Relaxed structures: Si0.6875Ge0.3125/Si0.9375Sn0.0625 on Si0.6875Ge0.3125(110)

Each layer is strained to the substrate's lattice, and an alloy is one quasirandom cell.

A superlattice of the two layers (Ge20Si104Sn4), relaxed in r2SCAN:
128
Lattice="7.7782 0 0 0 11 0 0 0 31.0734" pbc="T T T"
Si 7.775 0.006 0.921
Si 3.876 5.47 0.929
Si 3.886 0.046 0.984
Si 1.98 4.09 0.988
Si 5.785 4.067 0.961
Si 1.96 9.679 0.965
Si 5.812 9.672 1.026
Ge 7.776 5.383 1.134
Ge 3.887 6.906 2.846
Si 7.752 1.35 2.86
Ge 1.953 2.706 2.927
Si 5.819 2.698 2.877
Si 1.921 8.281 2.879
Si 5.854 8.279 2.93
Si 3.91 1.331 2.951
Si 0.001 6.911 2.962
Si 1.901 4.141 4.845
Ge 5.877 4.123 4.808
Ge 3.865 5.492 4.83
Si 1.955 9.591 4.843
Si 3.892 10.93 4.839
Ge 7.771 10.983 4.84
Si 0.022 5.556 4.878
Si 5.819 9.585 4.879
Si 0.003 1.338 6.82
Ge 3.882 1.312 6.795
Ge 5.857 2.734 6.815
Ge 1.917 2.757 6.796
Si 0.001 6.897 6.809
Ge 3.888 6.89 6.825
Si 1.921 8.269 6.807
Si 5.856 8.259 6.818
Si 1.962 4.132 8.746
Si 3.89 5.464 8.744
Si 1.932 9.624 8.747
Si 5.847 9.618 8.745
Si 0 10.983 8.741
Si 5.815 4.112 8.767
Ge 7.776 5.506 8.763
Si 3.889 10.951 8.768
Si 3.91 1.332 10.682
Si 7.758 1.357 10.652
Ge 1.946 2.727 10.679
Si 5.832 2.706 10.655
Si 0.006 6.902 10.706
Ge 3.885 6.894 10.656
Si 1.92 8.268 10.676
Si 5.86 8.257 10.669
Si 1.909 4.124 12.623
Ge 5.874 4.104 12.603
Si 0.024 5.53 12.613
Ge 3.868 5.482 12.638
Si 1.961 9.604 12.618
Si 5.818 9.594 12.598
Si 3.896 10.952 12.594
Ge 7.772 10.987 12.625
Si 0.002 6.887 14.541
Si 5.862 8.269 14.536
Si 0.002 1.324 14.618
Ge 3.89 1.309 14.568
Ge 1.916 2.74 14.574
Ge 5.863 2.733 14.62
Ge 3.892 6.902 14.619
Si 1.92 8.271 14.573
Si 1.936 4.154 16.499
Si 5.845 4.157 16.55
Si 0.013 5.512 16.458
Si 3.879 5.475 16.543
Si 1.934 9.607 16.526
Si 5.848 9.605 16.474
Si 3.888 10.939 16.534
Si 0.005 10.98 16.552
Si 5.837 8.134 18.303
Si 0.025 1.416 18.439
Si 3.87 1.416 18.378
Si 5.828 2.741 18.44
Si 1.954 2.781 18.397
Si 0.026 6.844 18.382
Si 3.871 6.847 18.448
Si 1.947 8.245 18.459
Si -0.001 5.39 20.226
Si 3.777 0.161 20.347
Sn 5.814 9.67 20.328
Si 0.12 0.109 20.392
Si 1.968 4.099 20.36
Si 5.812 4.096 20.371
Si 3.891 5.503 20.396
Si 1.976 9.681 20.362
Si 0.02 1.41 22.349
Si 3.873 1.416 22.342
Si 1.945 2.783 22.343
Si 5.837 2.756 22.33
Sn 0.02 6.864 22.297
Si 3.864 6.864 22.347
Si 2.062 8.367 22.318
Si 5.71 8.268 22.426
Si 0.004 0.005 24.267
Si 3.887 0.032 24.284
Si 1.96 4.111 24.279
Si 5.816 4.108 24.281
Si 3.868 5.485 24.267
Si 1.964 9.661 24.282
Si 5.815 9.656 24.29
Si 0.015 5.393 24.355
Si 5.835 8.159 26.104
Si 0.02 1.407 26.186
Si 3.873 1.415 26.186
Si 5.818 2.734 26.201
Si 1.962 2.76 26.184
Si 0.02 6.851 26.177
Si 3.873 6.86 26.18
Si 1.949 8.258 26.199
Si 7.776 5.415 28.033
Si 0.119 0.102 28.144
Si 3.777 0.136 28.132
Si 1.962 4.114 28.123
Si 5.814 4.111 28.118
Si 3.889 5.512 28.128
Si 1.97 9.667 28.125
Sn 5.818 9.654 28.16
Si 0.021 1.421 30.089
Si 3.866 1.419 30.107
Si 1.943 2.795 30.104
Si 5.832 2.754 30.066
Sn 0.02 6.868 30.112
Si 3.859 6.851 30.093
Si 2.064 8.364 30.09
Si 5.702 8.25 30.258
